Relaxed structures from a DFT study of these cases:
- H2 adsorbed on amorphous SiO2 with 4.1 OH per nm², carrying the product of O-H* + Ru(dmpd)2 → O-Ru(dmpd)* + Hdmpd
- the reaction Ru(dmpd)* + H2 → RuH* + Hdmpd on amorphous SiO2 with 4.1 OH per nm², carrying the product of O-H* + Ru(dmpd)2 → O-Ru(dmpd)* + Hdmpd
- the reaction Ru(dmpd)* + H2 → RuH(dmpd)* + H* (with that H on an atom that held the fragment) on amorphous SiO2 with 4.1 OH per nm², carrying the product of O-H* + Ru(dmpd)2 → O-Ru(dmpd)* + Hdmpd

They can include metastable forms and reference structures, such as a clean host or a free molecule. Learned potentials proposed many of the starting structures, and made any amorphous part.

A slab (H12O60RuSi29, net moment 2 μB), relaxed in r2SCAN+rVV10 with the first 34 atoms held:
102
Lattice="12.0481 0 0 -0.1842 12.0409 0 0 0 30" pbc="T T F"
H 6.495 8.504 6
H 1.397 2.37 6.221
H 5.891 4.253 6.189
H 11.44 11.547 6.236
O 0.269 11.59 6.618
O 0.771 2.226 6.933
O 8.161 3.645 7.092
H 10.634 4.226 7.212
Si 6.606 3.958 7.436
Si 6.571 8.685 7.449
Si 0.771 0.764 7.654
O 7.192 10.182 7.744
H 2.94 4.14 7.884
Si 9.444 3.98 8.027
O 5.941 2.668 8.148
O 7.549 7.546 8.092
O 5.076 8.57 8.086
O 2.237 0.405 8.21
O 6.488 5.182 8.481
O 9.145 0.083 8.704
O 11.695 0.874 8.784
O 9.067 5.368 8.81
O 3.884 10.753 8.875
O 9.703 2.679 8.951
Si 7.654 6.183 8.968
Si 7.948 10.878 9
Si 3.326 0.06 9.346
Si 10.2 1.178 9.301
Si 4.285 9.267 9.312
O 8.806 9.659 9.647
O 2.968 8.441 9.835
O 6.863 11.426 10.101
O 5.329 9.28 10.562
O 2.308 11.819 10.685
Si 3 4.296 9.326
O 3.001 5.893 9.448
O 4.47 1.166 9.659
Si 5.354 2.522 9.666
O 4.368 3.749 9.984
O 1.789 3.594 10.146
O 7.319 6.444 10.526
Si 2.855 7.018 10.565
O 6.503 2.646 10.816
O 10.335 1.104 10.905
Si 9.199 9.488 11.22
O 1.413 6.783 11.275
O 10.673 10.033 11.52
O 11.722 3.276 11.557
O 4.143 7.017 11.563
Si 1.293 3.304 11.664
O 9.006 7.976 11.724
Si 7.098 11.488 11.705
O 9.014 3.197 11.751
Si 10.425 2.381 11.907
Si 4.967 8.39 11.909
O 7.923 0.875 12.036
Si 7.588 2.45 12.003
Si 7.669 7.083 11.962
Si 2.014 0.283 12.142
O 8.182 10.376 12.107
O 1.959 1.918 12.211
O 0.333 11.807 12.372
O 6.408 7.975 12.509
O 1.702 4.563 12.638
Si 1.184 6.107 12.734
O 5.858 11.282 12.724
O 3.956 9.235 12.841
Si 11.427 10.604 12.833
O 7.985 5.994 13.099
O 11.708 6.108 13.317
O 0.231 9.324 13.343
O 2.768 11.612 13.262
O 10.647 1.877 13.413
O 7.117 2.759 13.532
O 1.942 7.165 13.72
Si 3.36 10.259 13.947
O 10.415 11.256 13.936
Si 1.158 8.461 14.355
Si 5.942 11.222 14.374
Si 10.314 0.728 14.538
H 8.014 10.401 14.59
Si 8.328 6.171 14.688
O 8.702 0.864 14.777
Si 7.364 1.772 14.812
Si 11.251 6.559 14.82
O 9.726 7.017 14.793
O 6.177 0.695 14.919
O 2.273 9.489 14.88
O 7.114 10.228 14.889
O 4.563 10.631 14.937
H 6.959 7.863 15.267
O 8.705 4.761 15.351
O 0.122 7.775 15.407
O 7.154 6.942 15.476
H 8.055 4.141 15.734
O 11.154 1.121 15.822
Ru 11.223 3.114 15.784
O 11.568 5.26 15.804
O 7.288 2.745 16.121
H 11.873 5.467 16.693
H 7.485 2.357 16.977
H 11.455 3.242 17.333

A slab (C7H22O60RuSi29), relaxed in r2SCAN+rVV10 with the first 34 atoms held:
119
Lattice="12.0481 0 0 -0.1842 12.0409 0 0 0 30" pbc="T T F"
H 6.495 8.504 6
H 1.397 2.37 6.221
H 5.891 4.253 6.189
H 11.44 11.547 6.236
O 0.269 11.59 6.618
O 0.771 2.226 6.933
O 8.161 3.645 7.092
H 10.634 4.226 7.212
Si 6.606 3.958 7.436
Si 6.571 8.685 7.449
Si 0.771 0.764 7.654
O 7.192 10.182 7.744
H 2.94 4.14 7.884
Si 9.444 3.98 8.027
O 5.941 2.668 8.148
O 7.549 7.546 8.092
O 5.076 8.57 8.086
O 2.237 0.405 8.21
O 6.488 5.182 8.481
O 9.145 0.083 8.704
O 11.695 0.874 8.784
O 9.067 5.368 8.81
O 3.884 10.753 8.875
O 9.703 2.679 8.951
Si 7.654 6.183 8.968
Si 7.948 10.878 9
Si 3.326 0.06 9.346
Si 10.2 1.178 9.301
Si 4.285 9.267 9.312
O 8.806 9.659 9.647
O 2.968 8.441 9.835
O 6.863 11.426 10.101
O 5.329 9.28 10.562
O 2.308 11.819 10.685
Si 2.989 4.299 9.326
O 2.99 5.894 9.467
O 4.475 1.168 9.668
Si 5.351 2.534 9.662
O 4.356 3.752 9.981
O 1.782 3.584 10.142
O 7.342 6.423 10.543
Si 2.841 7.024 10.579
O 6.521 2.731 10.785
O 10.366 1.101 10.899
Si 9.191 9.499 11.225
O 1.403 6.793 11.293
O 10.677 10.01 11.513
O 11.744 3.265 11.591
O 4.124 7.04 11.587
Si 1.31 3.302 11.67
O 8.997 7.988 11.747
Si 7.112 11.527 11.704
O 9.073 3.209 11.785
O 7.959 0.923 11.868
Si 10.465 2.346 11.936
Si 7.622 2.483 11.943
Si 4.961 8.406 11.915
Si 7.663 7.093 11.973
Si 2.01 0.284 12.135
O 8.179 10.399 12.112
O 1.979 1.916 12.216
O 0.331 11.797 12.321
O 6.405 7.993 12.494
O 1.73 4.562 12.63
Si 1.181 6.096 12.748
Si 11.482 10.559 12.802
O 5.899 11.427 12.781
O 4.006 9.278 12.878
O 7.946 6.064 13.188
O 11.708 6.091 13.33
O 0.322 9.292 13.271
O 2.736 11.608 13.272
O 10.712 1.786 13.42
O 7.132 2.733 13.48
O 1.961 7.128 13.745
Si 3.349 10.276 13.972
O 10.534 11.172 13.971
O 8.635 0.612 14.399
Si 1.163 8.426 14.355
Si 5.917 11.353 14.433
Si 10.279 0.633 14.489
Si 7.508 1.734 14.717
Si 8.169 6.428 14.764
H 7.967 10.648 14.779
Si 11.319 6.419 14.9
O 2.283 9.462 14.893
O 6.22 0.811 15.049
O 9.74 6.685 14.987
O 7.074 10.322 14.953
O 4.527 10.752 14.958
H 7.194 8.536 15.065
O 7.252 7.604 15.342
O 0.077 7.769 15.371
H 11.543 4.319 15.716
O 7.703 5.142 15.691
O 10.742 1.003 15.948
H 8.006 3.578 15.936
O 11.8 5.229 15.881
O 8.07 2.588 15.982
H 6.943 5.373 16.235
H 10.511 10.354 17.299
Ru 9.375 1.354 17.422
H 8.766 10.029 17.367
H 5.964 1.089 17.898
C 9.635 10.342 17.949
H 6.302 2.797 18.212
H 11.665 0.209 18.38
H 7.311 11.478 18.387
C 6.403 1.787 18.613
C 9.436 11.692 18.582
C 8.267 0.124 18.729
H 9.811 9.59 18.724
C 10.717 0.532 18.8
C 7.845 1.476 18.907
H 8.421 3.52 18.887
C 8.8 2.517 19.083
H 5.817 1.744 19.535
H 10.808 1.123 19.703
H 9.554 2.496 19.859

A slab (C7H24O60RuSi29), relaxed in r2SCAN+rVV10 with the first 34 atoms held:
121
Lattice="12.0481 0 0 -0.1842 12.0409 0 0 0 30" pbc="T T F"
H 6.495 8.504 6
H 1.397 2.37 6.221
H 5.891 4.253 6.189
H 11.44 11.547 6.236
O 0.269 11.59 6.618
O 0.771 2.226 6.933
O 8.161 3.645 7.092
H 10.634 4.226 7.212
Si 6.606 3.958 7.436
Si 6.571 8.685 7.449
Si 0.771 0.764 7.654
O 7.192 10.182 7.744
H 2.94 4.14 7.884
Si 9.444 3.98 8.027
O 5.941 2.668 8.148
O 7.549 7.546 8.092
O 5.076 8.57 8.086
O 2.237 0.405 8.21
O 6.488 5.182 8.481
O 9.145 0.083 8.704
O 11.695 0.874 8.784
O 9.067 5.368 8.81
O 3.884 10.753 8.875
O 9.703 2.679 8.951
Si 7.654 6.183 8.968
Si 7.948 10.878 9
Si 3.326 0.06 9.346
Si 10.2 1.178 9.301
Si 4.285 9.267 9.312
O 8.806 9.659 9.647
O 2.968 8.441 9.835
O 6.863 11.426 10.101
O 5.329 9.28 10.562
O 2.308 11.819 10.685
Si 3 4.298 9.331
O 2.987 5.892 9.479
O 4.474 1.167 9.667
Si 5.361 2.526 9.67
O 4.374 3.754 9.983
O 1.798 3.578 10.15
O 7.342 6.427 10.54
Si 2.838 7.026 10.59
O 6.524 2.676 10.813
O 10.361 1.096 10.897
Si 9.196 9.487 11.215
O 1.408 6.798 11.318
O 10.692 9.999 11.457
O 11.747 3.264 11.586
O 4.13 7.039 11.588
Si 1.316 3.309 11.678
O 9.008 7.982 11.74
Si 7.111 11.51 11.705
O 9.07 3.192 11.787
Si 10.469 2.351 11.921
Si 4.964 8.405 11.915
O 7.978 0.89 11.951
Si 7.628 2.456 11.983
Si 7.669 7.091 11.971
Si 2.014 0.291 12.133
O 8.191 10.389 12.108
O 1.979 1.919 12.223
O 0.326 11.81 12.318
O 6.412 7.998 12.487
O 1.725 4.566 12.638
Si 11.505 10.532 12.738
Si 1.171 6.098 12.775
O 5.884 11.401 12.762
O 3.998 9.272 12.874
O 7.963 6.06 13.172
O 0.376 9.296 13.196
O 2.735 11.613 13.271
O 10.73 1.744 13.391
O 11.704 6.109 13.359
O 7.18 2.725 13.526
O 1.961 7.127 13.772
O 10.504 11.109 13.904
Si 3.347 10.275 13.966
Si 1.157 8.437 14.339
Si 10.304 0.576 14.397
Si 5.917 11.342 14.415
O 8.705 0.662 14.591
H 7.98 10.629 14.725
Si 7.513 1.763 14.809
Si 8.157 6.41 14.76
Si 11.323 6.431 14.946
O 2.266 9.484 14.888
O 7.087 10.318 14.911
O 4.529 10.745 14.95
O 6.239 0.79 15.03
O 9.726 6.61 15.036
H 7.225 8.552 15.025
O 7.265 7.622 15.303
O 0.016 7.86 15.328
H 10.372 3.402 15.633
O 7.555 5.154 15.638
O 11.023 0.848 15.838
O 11.909 5.337 15.949
H 7.841 3.628 15.961
O 7.902 2.644 16.106
H 11.384 4.505 16.084
H 6.752 5.417 16.098
H 11.276 0.104 16.392
Ru 10.104 2.596 17.059
H 0.807 2.568 17.36
H 0.624 0.324 17.933
C 11.983 2.892 17.924
H 8.809 4.929 17.874
C 9.605 4.27 18.215
H 0.058 3.882 18.345
H 7.068 3.446 18.482
H 10.481 4.818 18.544
C 11.31 1.843 18.642
C 11.916 0.464 18.709
H 10.982 11.71 18.651
C 9.147 3.092 18.898
H 7.387 1.867 19.209
C 10.011 2.002 19.201
C 7.686 2.916 19.206
H 0.391 0.339 19.661
H 9.558 1.127 19.659
H 7.47 3.339 20.192
